Relaxed structures from a DFT study of Ir(CO) adsorbed on Ir(111)

They can include metastable forms and reference structures, such as a clean host or a free molecule. Learned potentials proposed many of the starting structures, and made any amorphous part.

A slab (CIr97O), relaxed in rev-vdW-DF2 with the first 64 atoms held:
99
Lattice="10.9144 0 0 -5.4572 9.4522 0 0 0 27.5" pbc="T T F"
Ir 1.364 0.788 6
Ir 4.093 0.788 6
Ir 6.822 0.788 6
Ir 9.55 0.788 6
Ir 0 3.151 6
Ir 2.729 3.151 6
Ir 5.457 3.151 6
Ir 8.186 3.151 6
Ir -1.364 5.514 6
Ir 1.364 5.514 6
Ir 4.093 5.514 6
Ir 6.822 5.514 6
Ir -2.729 7.877 6
Ir 0 7.877 6
Ir 2.729 7.877 6
Ir 5.457 7.877 6
Ir 0 0 8.228
Ir 2.729 0 8.228
Ir 5.457 0 8.228
Ir 8.186 0 8.228
Ir -1.364 2.363 8.228
Ir 1.364 2.363 8.228
Ir 4.093 2.363 8.228
Ir 6.822 2.363 8.228
Ir -2.729 4.726 8.228
Ir 0 4.726 8.228
Ir 2.729 4.726 8.228
Ir 5.457 4.726 8.228
Ir -4.093 7.089 8.228
Ir -1.364 7.089 8.228
Ir 1.364 7.089 8.228
Ir 4.093 7.089 8.228
Ir 0 1.575 10.456
Ir 2.729 1.575 10.456
Ir 5.457 1.575 10.456
Ir 8.186 1.575 10.456
Ir -1.364 3.938 10.456
Ir 1.364 3.938 10.456
Ir 4.093 3.938 10.456
Ir 6.822 3.938 10.456
Ir -2.729 6.301 10.456
Ir 0 6.301 10.456
Ir 2.729 6.301 10.456
Ir 5.457 6.301 10.456
Ir -4.093 8.665 10.456
Ir -1.364 8.665 10.456
Ir 1.364 8.665 10.456
Ir 4.093 8.665 10.456
Ir 1.364 0.788 12.684
Ir 4.093 0.788 12.684
Ir 6.822 0.788 12.684
Ir 9.55 0.788 12.684
Ir 0 3.151 12.684
Ir 2.729 3.151 12.684
Ir 5.457 3.151 12.684
Ir 8.186 3.151 12.684
Ir -1.364 5.514 12.684
Ir 1.364 5.514 12.684
Ir 4.093 5.514 12.684
Ir 6.822 5.514 12.684
Ir -2.729 7.877 12.684
Ir 0 7.877 12.684
Ir 2.729 7.877 12.684
Ir 5.457 7.877 12.684
Ir 0 0.004 14.896
Ir 8.187 -0.001 14.899
Ir -1.354 2.375 14.925
Ir 1.366 2.364 14.898
Ir 4.098 2.36 14.896
Ir 6.825 2.362 14.895
Ir -2.71 4.719 14.911
Ir 0.009 4.721 14.913
Ir 2.728 4.724 14.898
Ir 5.46 4.725 14.904
Ir -4.081 7.082 14.903
Ir -1.349 7.076 14.911
Ir 1.359 7.074 14.925
Ir 4.089 7.087 14.896
Ir 0.002 9.45 14.895
Ir -2.726 9.45 14.904
Ir 0.017 1.553 17.086
Ir 2.742 1.56 17.085
Ir 5.472 1.567 17.082
Ir 8.187 1.562 17.082
Ir -1.43 3.885 17.137
Ir 1.458 3.884 17.129
Ir 4.113 3.934 17.085
Ir 6.815 3.929 17.082
Ir -2.744 6.31 17.078
Ir 2.757 6.298 17.086
Ir 5.462 6.301 17.084
Ir 0.013 6.385 17.137
Ir -4.09 8.661 17.084
Ir -1.36 8.675 17.082
Ir 1.376 8.67 17.082
Ir 4.106 8.657 17.081
Ir -0.078 4.771 19.053
C -1.148 5.393 20.438
O -1.853 5.802 21.262

A slab (CIr97O), relaxed in rev-vdW-DF2 with the first 64 atoms held:
99
Lattice="10.9144 0 0 -5.4572 9.4522 0 0 0 27.5" pbc="T T F"
Ir 1.364 0.788 6
Ir 4.093 0.788 6
Ir 6.822 0.788 6
Ir 9.55 0.788 6
Ir 0 3.151 6
Ir 2.729 3.151 6
Ir 5.457 3.151 6
Ir 8.186 3.151 6
Ir -1.364 5.514 6
Ir 1.364 5.514 6
Ir 4.093 5.514 6
Ir 6.822 5.514 6
Ir -2.729 7.877 6
Ir 0 7.877 6
Ir 2.729 7.877 6
Ir 5.457 7.877 6
Ir 0 0 8.228
Ir 2.729 0 8.228
Ir 5.457 0 8.228
Ir 8.186 0 8.228
Ir -1.364 2.363 8.228
Ir 1.364 2.363 8.228
Ir 4.093 2.363 8.228
Ir 6.822 2.363 8.228
Ir -2.729 4.726 8.228
Ir 0 4.726 8.228
Ir 2.729 4.726 8.228
Ir 5.457 4.726 8.228
Ir -4.093 7.089 8.228
Ir -1.364 7.089 8.228
Ir 1.364 7.089 8.228
Ir 4.093 7.089 8.228
Ir 0 1.575 10.456
Ir 2.729 1.575 10.456
Ir 5.457 1.575 10.456
Ir 8.186 1.575 10.456
Ir -1.364 3.938 10.456
Ir 1.364 3.938 10.456
Ir 4.093 3.938 10.456
Ir 6.822 3.938 10.456
Ir -2.729 6.301 10.456
Ir 0 6.301 10.456
Ir 2.729 6.301 10.456
Ir 5.457 6.301 10.456
Ir -4.093 8.665 10.456
Ir -1.364 8.665 10.456
Ir 1.364 8.665 10.456
Ir 4.093 8.665 10.456
Ir 1.364 0.788 12.684
Ir 4.093 0.788 12.684
Ir 6.822 0.788 12.684
Ir 9.55 0.788 12.684
Ir 0 3.151 12.684
Ir 2.729 3.151 12.684
Ir 5.457 3.151 12.684
Ir 8.186 3.151 12.684
Ir -1.364 5.514 12.684
Ir 1.364 5.514 12.684
Ir 4.093 5.514 12.684
Ir 6.822 5.514 12.684
Ir -2.729 7.877 12.684
Ir 0 7.877 12.684
Ir 2.729 7.877 12.684
Ir 5.457 7.877 12.684
Ir 8.192 0.006 14.895
Ir -1.362 2.375 14.918
Ir 1.372 2.36 14.896
Ir 4.099 2.361 14.895
Ir 6.83 2.368 14.903
Ir -0.01 4.717 14.911
Ir 2.731 4.725 14.903
Ir 5.464 4.727 14.898
Ir 8.185 4.721 14.911
Ir -4.081 7.076 14.92
Ir -1.374 7.075 14.918
Ir 1.358 7.082 14.9
Ir 4.101 7.088 14.899
Ir 0.003 9.45 14.902
Ir -5.453 9.45 14.902
Ir -2.723 9.45 14.894
Ir 0.021 1.554 17.081
Ir 2.747 1.567 17.082
Ir 5.468 1.564 17.086
Ir 8.196 1.555 17.085
Ir -1.27 3.877 17.137
Ir 1.397 3.931 17.085
Ir 4.099 3.93 17.082
Ir 6.757 3.895 17.131
Ir 0.036 6.306 17.078
Ir 2.741 6.299 17.084
Ir 5.449 6.302 17.085
Ir -2.728 6.381 17.14
Ir -4.083 8.672 17.079
Ir -1.346 8.67 17.082
Ir 1.38 8.66 17.082
Ir 4.096 8.659 17.083
Ir -2.606 4.763 19.059
C -1.524 5.425 20.414
O -0.815 5.862 21.219

A slab (CIr97O), relaxed in rev-vdW-DF2 with the first 64 atoms held:
99
Lattice="10.9144 0 0 -5.4572 9.4522 0 0 0 27.5" pbc="T T F"
Ir 1.364 0.788 6
Ir 4.093 0.788 6
Ir 6.822 0.788 6
Ir 9.55 0.788 6
Ir 0 3.151 6
Ir 2.729 3.151 6
Ir 5.457 3.151 6
Ir 8.186 3.151 6
Ir -1.364 5.514 6
Ir 1.364 5.514 6
Ir 4.093 5.514 6
Ir 6.822 5.514 6
Ir -2.729 7.877 6
Ir 0 7.877 6
Ir 2.729 7.877 6
Ir 5.457 7.877 6
Ir 0 0 8.228
Ir 2.729 0 8.228
Ir 5.457 0 8.228
Ir 8.186 0 8.228
Ir -1.364 2.363 8.228
Ir 1.364 2.363 8.228
Ir 4.093 2.363 8.228
Ir 6.822 2.363 8.228
Ir -2.729 4.726 8.228
Ir 0 4.726 8.228
Ir 2.729 4.726 8.228
Ir 5.457 4.726 8.228
Ir -4.093 7.089 8.228
Ir -1.364 7.089 8.228
Ir 1.364 7.089 8.228
Ir 4.093 7.089 8.228
Ir 0 1.575 10.456
Ir 2.729 1.575 10.456
Ir 5.457 1.575 10.456
Ir 8.186 1.575 10.456
Ir -1.364 3.938 10.456
Ir 1.364 3.938 10.456
Ir 4.093 3.938 10.456
Ir 6.822 3.938 10.456
Ir -2.729 6.301 10.456
Ir 0 6.301 10.456
Ir 2.729 6.301 10.456
Ir 5.457 6.301 10.456
Ir -4.093 8.665 10.456
Ir -1.364 8.665 10.456
Ir 1.364 8.665 10.456
Ir 4.093 8.665 10.456
Ir 1.364 0.788 12.684
Ir 4.093 0.788 12.684
Ir 6.822 0.788 12.684
Ir 9.55 0.788 12.684
Ir 0 3.151 12.684
Ir 2.729 3.151 12.684
Ir 5.457 3.151 12.684
Ir 8.186 3.151 12.684
Ir -1.364 5.514 12.684
Ir 1.364 5.514 12.684
Ir 4.093 5.514 12.684
Ir 6.822 5.514 12.684
Ir -2.729 7.877 12.684
Ir 0 7.877 12.684
Ir 2.729 7.877 12.684
Ir 5.457 7.877 12.684
Ir 0.002 0.012 14.918
Ir 8.195 0.005 14.904
Ir 1.355 2.354 14.91
Ir 4.095 2.362 14.903
Ir 6.829 2.364 14.898
Ir 9.55 2.358 14.911
Ir -2.716 4.713 14.92
Ir -0.01 4.712 14.917
Ir 2.723 4.719 14.9
Ir 5.465 4.725 14.899
Ir -4.089 7.087 14.902
Ir -1.358 7.087 14.894
Ir 1.367 7.087 14.902
Ir 4.099 7.095 14.895
Ir -2.721 9.449 14.896
Ir 0.006 9.45 14.895
Ir 0.096 1.514 17.137
Ir 8.12 1.531 17.132
Ir 2.761 1.568 17.085
Ir 5.463 1.567 17.082
Ir 1.401 3.943 17.077
Ir 4.106 3.936 17.084
Ir 6.814 3.938 17.085
Ir -1.363 4.019 17.14
Ir -2.718 6.309 17.079
Ir 0.018 6.307 17.082
Ir 2.745 6.297 17.082
Ir 5.46 6.296 17.083
Ir -4.072 8.643 17.081
Ir 4.104 8.645 17.086
Ir -1.346 8.656 17.082
Ir 1.375 8.653 17.086
Ir -1.245 2.398 19.056
C -0.181 3.054 20.429
O 0.517 3.486 21.247

A slab (CIr97O), relaxed in rev-vdW-DF2 with the first 64 atoms held:
99
Lattice="10.9144 0 0 -5.4572 9.4522 0 0 0 27.5" pbc="T T F"
Ir 1.364 0.788 6
Ir 4.093 0.788 6
Ir 6.822 0.788 6
Ir 9.55 0.788 6
Ir 0 3.151 6
Ir 2.729 3.151 6
Ir 5.457 3.151 6
Ir 8.186 3.151 6
Ir -1.364 5.514 6
Ir 1.364 5.514 6
Ir 4.093 5.514 6
Ir 6.822 5.514 6
Ir -2.729 7.877 6
Ir 0 7.877 6
Ir 2.729 7.877 6
Ir 5.457 7.877 6
Ir 0 0 8.228
Ir 2.729 0 8.228
Ir 5.457 0 8.228
Ir 8.186 0 8.228
Ir -1.364 2.363 8.228
Ir 1.364 2.363 8.228
Ir 4.093 2.363 8.228
Ir 6.822 2.363 8.228
Ir -2.729 4.726 8.228
Ir 0 4.726 8.228
Ir 2.729 4.726 8.228
Ir 5.457 4.726 8.228
Ir -4.093 7.089 8.228
Ir -1.364 7.089 8.228
Ir 1.364 7.089 8.228
Ir 4.093 7.089 8.228
Ir 0 1.575 10.456
Ir 2.729 1.575 10.456
Ir 5.457 1.575 10.456
Ir 8.186 1.575 10.456
Ir -1.364 3.938 10.456
Ir 1.364 3.938 10.456
Ir 4.093 3.938 10.456
Ir 6.822 3.938 10.456
Ir -2.729 6.301 10.456
Ir 0 6.301 10.456
Ir 2.729 6.301 10.456
Ir 5.457 6.301 10.456
Ir -4.093 8.665 10.456
Ir -1.364 8.665 10.456
Ir 1.364 8.665 10.456
Ir 4.093 8.665 10.456
Ir 1.364 0.788 12.684
Ir 4.093 0.788 12.684
Ir 6.822 0.788 12.684
Ir 9.55 0.788 12.684
Ir 0 3.151 12.684
Ir 2.729 3.151 12.684
Ir 5.457 3.151 12.684
Ir 8.186 3.151 12.684
Ir -1.364 5.514 12.684
Ir 1.364 5.514 12.684
Ir 4.093 5.514 12.684
Ir 6.822 5.514 12.684
Ir -2.729 7.877 12.684
Ir 0 7.877 12.684
Ir 2.729 7.877 12.684
Ir 5.457 7.877 12.684
Ir 0.003 0.004 14.906
Ir 2.732 0.012 14.914
Ir 5.458 0 14.901
Ir -1.357 2.363 14.903
Ir 1.377 2.367 14.919
Ir 4.091 2.364 14.904
Ir 6.822 2.362 14.901
Ir -0.01 4.732 14.872
Ir 2.732 4.713 14.919
Ir 5.448 4.717 14.914
Ir 8.184 4.725 14.898
Ir -4.094 7.09 14.895
Ir -1.365 7.091 14.898
Ir 1.367 7.083 14.903
Ir 4.091 7.085 14.906
Ir 2.731 9.451 14.896
Ir -0.013 1.568 17.093
Ir 5.491 1.556 17.074
Ir 8.199 1.569 17.083
Ir -1.35 3.935 17.076
Ir 6.841 3.937 17.078
Ir 1.344 3.95 17.14
Ir -2.721 6.297 17.078
Ir 0.01 6.291 17.076
Ir 2.729 6.317 17.093
Ir 5.469 6.294 17.078
Ir -1.353 8.649 17.078
Ir -4.081 8.658 17.078
Ir 1.376 8.656 17.083
Ir 4.103 8.659 17.085
Ir 2.731 1.527 17.154
Ir 4.136 3.96 17.154
Ir 2.844 3.084 19.142
C 4.018 2.406 20.401
O 4.8 1.954 21.128

A slab (CIr97O), relaxed in rev-vdW-DF2 with the first 64 atoms held:
99
Lattice="10.9144 0 0 -5.4572 9.4522 0 0 0 27.5" pbc="T T F"
Ir 1.364 0.788 6
Ir 4.093 0.788 6
Ir 6.822 0.788 6
Ir 9.55 0.788 6
Ir 0 3.151 6
Ir 2.729 3.151 6
Ir 5.457 3.151 6
Ir 8.186 3.151 6
Ir -1.364 5.514 6
Ir 1.364 5.514 6
Ir 4.093 5.514 6
Ir 6.822 5.514 6
Ir -2.729 7.877 6
Ir 0 7.877 6
Ir 2.729 7.877 6
Ir 5.457 7.877 6
Ir 0 0 8.228
Ir 2.729 0 8.228
Ir 5.457 0 8.228
Ir 8.186 0 8.228
Ir -1.364 2.363 8.228
Ir 1.364 2.363 8.228
Ir 4.093 2.363 8.228
Ir 6.822 2.363 8.228
Ir -2.729 4.726 8.228
Ir 0 4.726 8.228
Ir 2.729 4.726 8.228
Ir 5.457 4.726 8.228
Ir -4.093 7.089 8.228
Ir -1.364 7.089 8.228
Ir 1.364 7.089 8.228
Ir 4.093 7.089 8.228
Ir 0 1.575 10.456
Ir 2.729 1.575 10.456
Ir 5.457 1.575 10.456
Ir 8.186 1.575 10.456
Ir -1.364 3.938 10.456
Ir 1.364 3.938 10.456
Ir 4.093 3.938 10.456
Ir 6.822 3.938 10.456
Ir -2.729 6.301 10.456
Ir 0 6.301 10.456
Ir 2.729 6.301 10.456
Ir 5.457 6.301 10.456
Ir -4.093 8.665 10.456
Ir -1.364 8.665 10.456
Ir 1.364 8.665 10.456
Ir 4.093 8.665 10.456
Ir 1.364 0.788 12.684
Ir 4.093 0.788 12.684
Ir 6.822 0.788 12.684
Ir 9.55 0.788 12.684
Ir 0 3.151 12.684
Ir 2.729 3.151 12.684
Ir 5.457 3.151 12.684
Ir 8.186 3.151 12.684
Ir -1.364 5.514 12.684
Ir 1.364 5.514 12.684
Ir 4.093 5.514 12.684
Ir 6.822 5.514 12.684
Ir -2.729 7.877 12.684
Ir 0 7.877 12.684
Ir 2.729 7.877 12.684
Ir 5.457 7.877 12.684
Ir 1.367 2.354 14.893
Ir 4.102 2.361 14.899
Ir 6.827 2.395 14.943
Ir 9.549 2.361 14.898
Ir 0 4.716 14.896
Ir 2.737 4.718 14.895
Ir 5.472 4.735 14.923
Ir 8.179 4.73 14.922
Ir -1.372 7.073 14.907
Ir 1.368 7.084 14.889
Ir 4.107 7.078 14.908
Ir 6.825 7.075 14.907
Ir -5.449 9.443 14.902
Ir -2.732 9.439 14.904
Ir 0.004 9.45 14.891
Ir 2.731 9.45 14.896
Ir 5.449 1.541 17.077
Ir 8.215 1.534 17.081
Ir 0.018 1.555 17.083
Ir 2.735 1.556 17.083
Ir -1.309 3.898 17.079
Ir 1.38 3.92 17.08
Ir 4.066 3.9 17.078
Ir -2.62 6.299 17.138
Ir 0.021 6.292 17.07
Ir 2.726 6.289 17.072
Ir 5.366 6.311 17.144
Ir -1.347 8.65 17.078
Ir -4.084 8.658 17.103
Ir 1.371 8.652 17.072
Ir 4.094 8.655 17.076
Ir 6.839 3.854 17.28
Ir 6.831 5.843 19.09
C 6.852 3.881 19.293
O 6.868 3.18 20.251
